Relaxed crystal structures

Tl2La2Ti3O10 (I4/mmm), relaxed in r2SCAN:
{"group": "I4/mmm", "cell": {"a": 3.861, "c": 31.694}, "sites": [["Tl", "4e", 0, 0, 0.2924], ["La", "4e", 0, 0, 0.4323], ["Ti", "2a", 0, 0, 0], ["Ti", "4e", 0, 0, 0.1326], ["O", "4c", 0, 0.5, 0], ["O", "4e", 0, 0, 0.0606], ["O", "4e", 0, 0, 0.188], ["O", "8g", 0, 0.5, 0.1197]]}

LaTi(BO3)2 (R-3), relaxed in r2SCAN:
{"group": "R-3", "cell": {"a": 4.933, "c": 16.34}, "sites": [["La", "3a", 0, 0, 0], ["Ti", "3b", 0, 0, 0.5], ["B", "6c", 0, 0, 0.2394], ["O", "18f", 0.2514, -0.0481, 0.2421]]}

LaSc(BO3)2 (R-3), no spin, relaxed in r2SCAN:
{"group": "R-3", "cell": {"a": 4.978, "c": 16.524}, "sites": [["La", "3a", 0, 0, 0], ["Sc", "3b", 0, 0, 0.5], ["B", "6c", 0, 0, 0.2413], ["O", "18f", 0.2521, -0.0432, 0.2434]]}

LaTi(BO3)2 (P-1), relaxed in r2SCAN:
{"group": "P-1", "cell": {"a": 6.203, "b": 6.091, "c": 6.144, "alpha": 47.4, "beta": 46.51, "gamma": 48.02}, "sites": [["La", "1a", 0, 0, 0], ["Ti", "1h", 0.5, 0.5, 0.5], ["B", "2i", 0.2359, 0.2396, 0.2426], ["O", "2i", 0.4889, 0.9508, 0.2915], ["O", "2i", 0.2896, 0.4924, 0.9381], ["O", "2i", 0.9387, 0.2895, 0.4992]]}

Tl2La2Ti3O10 (C2/m), relaxed in r2SCAN:
{"group": "C2/m", "cell": {"a": 32.016, "b": 3.861, "c": 3.862, "beta": 98.1}, "sites": [["Tl", "4i", 0.2923, 0, 0.2843], ["La", "4i", 0.4323, 0, 0.4214], ["Ti", "2a", 0, 0, 0], ["Ti", "4i", 0.1325, 0, 0.1532], ["O", "2b", 0, 0.5, 0], ["O", "2c", 0, 0, 0.5], ["O", "4i", 0.0606, 0, 0.071], ["O", "4i", 0.1879, 0, 0.2237], ["O", "4i", 0.6197, 0, 0.1405], ["O", "4i", 0.1197, 0, 0.6399]]}
